Relaxed structures from a DFT study of interstitial Si in Si (Fd-3m)

They can include metastable forms, forms that only their symmetry keeps from distorting, and reference structures, such as a clean host or a free molecule. Many lattices were held, and may come from another functional. Learned potentials proposed many of the starting structures, and made any amorphous part.

A supercell with the defect (217 Si atoms), relaxed in r2SCAN:
217
Lattice="16.3327 0 0 0 0 16.3327 0 -16.3327 0" pbc="T T T"
Si 11.568 -15.652 0.679
Si 0.685 -15.649 0.687
Si 6.142 -15.647 0.7
Si 3.406 -12.922 0.693
Si 8.849 -12.925 0.678
Si 14.292 -12.925 0.683
Si 0.683 -10.208 0.683
Si 6.127 -10.205 0.682
Si 11.57 -10.201 0.675
Si 3.405 -7.485 0.682
Si 8.849 -7.483 0.678
Si 14.292 -7.491 0.684
Si 0.684 -4.766 0.684
Si 6.127 -4.764 0.681
Si 11.571 -4.764 0.674
Si 3.412 -2.042 0.692
Si 8.848 -2.044 0.679
Si 14.293 -2.044 0.681
Si 4.765 -14.291 2.049
Si 10.205 -14.289 2.036
Si 15.652 -14.288 2.042
Si 2.043 -11.564 2.049
Si 7.486 -11.568 2.042
Si 12.929 -11.56 2.035
Si 15.653 -8.854 2.038
Si 4.765 -8.846 2.043
Si 10.208 -8.844 2.039
Si 2.043 -6.127 2.044
Si 7.487 -6.125 2.04
Si 12.93 -6.125 2.037
Si 4.767 -3.407 2.046
Si 10.208 -3.407 2.034
Si 15.653 -3.406 2.041
Si 2.043 -0.682 2.046
Si 7.485 -0.683 2.042
Si 12.929 -0.681 2.038
Si 3.401 -15.654 3.408
Si 8.827 -15.647 3.385
Si 14.286 -15.649 3.398
Si 0.678 -12.929 3.404
Si 6.121 -12.926 3.406
Si 11.566 -12.921 3.39
Si 3.402 -10.204 3.407
Si 8.845 -10.205 3.401
Si 14.288 -10.207 3.4
Si 0.68 -7.498 3.394
Si 6.124 -7.484 3.403
Si 11.568 -7.484 3.4
Si 3.404 -4.766 3.405
Si 8.847 -4.764 3.4
Si 14.289 -4.767 3.399
Si 0.679 -2.046 3.404
Si 6.121 -2.045 3.406
Si 11.561 -2.043 3.392
Si 12.919 -14.284 4.746
Si 15.648 -6.145 4.744
Si 10.167 -0.685 4.722
Si 2.04 -14.289 4.764
Si 7.479 -14.291 4.763
Si 4.761 -11.566 4.766
Si 10.204 -11.569 4.759
Si 15.648 -11.567 4.759
Si 2.04 -8.848 4.766
Si 7.484 -8.846 4.763
Si 12.927 -8.848 4.76
Si 4.761 -6.128 4.766
Si 10.208 -6.124 4.761
Si 2.037 -3.411 4.763
Si 7.481 -3.407 4.76
Si 12.924 -3.401 4.753
Si 4.756 -0.685 4.771
Si 15.642 -0.685 4.756
Si 11.491 -15.63 6.048
Si 0.669 -15.653 6.116
Si 6.119 -15.654 6.126
Si 3.399 -12.93 6.128
Si 8.834 -12.922 6.122
Si 14.282 -12.928 6.115
Si 0.677 -10.211 6.124
Si 6.12 -10.204 6.125
Si 11.565 -10.209 6.12
Si 3.399 -7.489 6.128
Si 8.846 -7.485 6.122
Si 14.289 -7.492 6.119
Si 0.676 -4.795 6.098
Si 6.122 -4.766 6.123
Si 11.567 -4.762 6.122
Si 3.393 -2.053 6.135
Si 8.835 -2.042 6.115
Si 14.263 -2.025 6.116
Si 15.624 -3.424 7.446
Si 12.843 -0.63 7.397
Si 4.763 -14.289 7.487
Si 10.191 -14.283 7.474
Si 15.656 -14.279 7.47
Si 2.039 -11.57 7.488
Si 7.478 -11.564 7.484
Si 12.927 -11.568 7.483
Si 4.761 -8.848 7.487
Si 10.205 -8.849 7.482
Si 15.652 -8.848 7.483
Si 2.044 -6.127 7.483
Si 7.483 -6.127 7.484
Si 12.927 -6.133 7.48
Si 4.764 -3.411 7.491
Si 10.196 -3.401 7.475
Si 2.043 -0.655 7.484
Si 7.481 -0.682 7.485
Si 14.169 -15.564 8.75
Si 8.841 -15.649 8.842
Si 6.123 -12.929 8.849
Si 11.554 -12.922 8.838
Si 8.844 -10.208 8.845
Si 14.289 -10.208 8.845
Si 0.685 -7.491 8.842
Si 6.133 -7.498 8.848
Si 11.565 -7.49 8.844
Si 8.843 -4.766 8.843
Si 14.297 -4.785 8.838
Si 0.756 -2.151 8.77
Si 6.123 -2.046 8.849
Si 11.552 -2.021 8.813
Si 3.411 -15.653 8.858
Si 0.676 -12.932 8.851
Si 3.403 -10.211 8.85
Si 3.429 -4.795 8.851
Si 14.804 -1.374 9.37
Si 2.057 -14.279 10.204
Si 7.486 -14.288 10.208
Si 12.903 -14.264 10.22
Si 4.768 -11.567 10.212
Si 10.202 -11.564 10.203
Si 15.652 -11.566 10.208
Si 7.489 -8.854 10.207
Si 2.044 -8.848 10.208
Si 12.929 -8.846 10.206
Si 4.783 -6.145 10.212
Si 10.198 -6.134 10.201
Si 15.656 -6.14 10.204
Si 2.08 -3.423 10.235
Si 7.486 -3.406 10.207
Si 12.914 -3.404 10.157
Si 4.772 -0.685 10.218
Si 10.199 -0.682 10.198
Si 0.157 -1.374 11.057
Si 6.129 -15.649 11.574
Si 11.55 -15.643 11.561
Si 3.413 -12.928 11.578
Si 8.844 -12.925 11.568
Si 14.291 -12.923 11.57
Si 0.682 -10.208 11.571
Si 6.127 -10.207 11.572
Si 11.567 -10.208 11.566
Si 3.408 -7.491 11.571
Si 8.843 -7.491 11.568
Si 14.29 -7.488 11.57
Si 0.689 -4.785 11.563
Si 6.128 -4.767 11.571
Si 11.558 -4.772 11.556
Si 3.411 -2.025 11.597
Si 8.846 -2.043 11.567
Si 0.778 -15.565 11.691
Si 14.204 -2.117 11.655
Si 4.781 -14.283 12.941
Si 10.202 -14.283 12.932
Si 2.045 -11.568 12.933
Si 7.493 -11.56 12.931
Si 12.93 -11.564 12.93
Si 4.768 -8.848 12.933
Si 10.213 -8.842 12.926
Si 15.654 -8.846 12.93
Si 2.047 -6.133 12.933
Si 7.49 -6.125 12.93
Si 12.936 -6.115 12.924
Si 4.774 -3.4 12.936
Si 10.211 -3.405 12.921
Si 15.703 -3.403 12.945
Si 7.49 -0.681 12.931
Si 12.917 -0.636 12.942
Si 15.64 -14.264 12.957
Si 2.131 -0.63 13.018
Si 8.848 -15.652 14.292
Si 14.299 -15.644 14.31
Si 0.689 -12.922 14.306
Si 6.137 -12.921 14.294
Si 11.57 -12.928 14.29
Si 3.407 -10.209 14.295
Si 8.853 -10.201 14.29
Si 14.294 -10.208 14.293
Si 0.683 -7.49 14.295
Si 6.127 -7.484 14.292
Si 11.577 -7.481 14.283
Si 3.405 -4.761 14.293
Si 8.853 -4.764 14.289
Si 14.304 -4.772 14.301
Si 0.715 -2.021 14.307
Si 6.135 -2.043 14.299
Si 11.575 -2.048 14.285
Si 3.48 -15.63 14.37
Si 10.21 -11.564 15.65
Si 12.934 -8.842 15.647
Si 10.214 -6.126 15.646
Si 12.939 -3.405 15.648
Si 10.212 -0.682 15.648
Si 2.054 -14.283 15.669
Si 7.491 -14.289 15.655
Si 12.928 -14.284 15.658
Si 4.768 -11.568 15.656
Si 15.657 -11.564 15.658
Si 2.046 -8.849 15.655
Si 7.489 -8.844 15.652
Si 4.766 -6.123 15.652
Si 15.659 -6.134 15.661
Si 2.052 -3.401 15.664
Si 7.493 -3.407 15.652
Si 4.806 -0.685 15.693
Si 15.662 -0.682 15.661
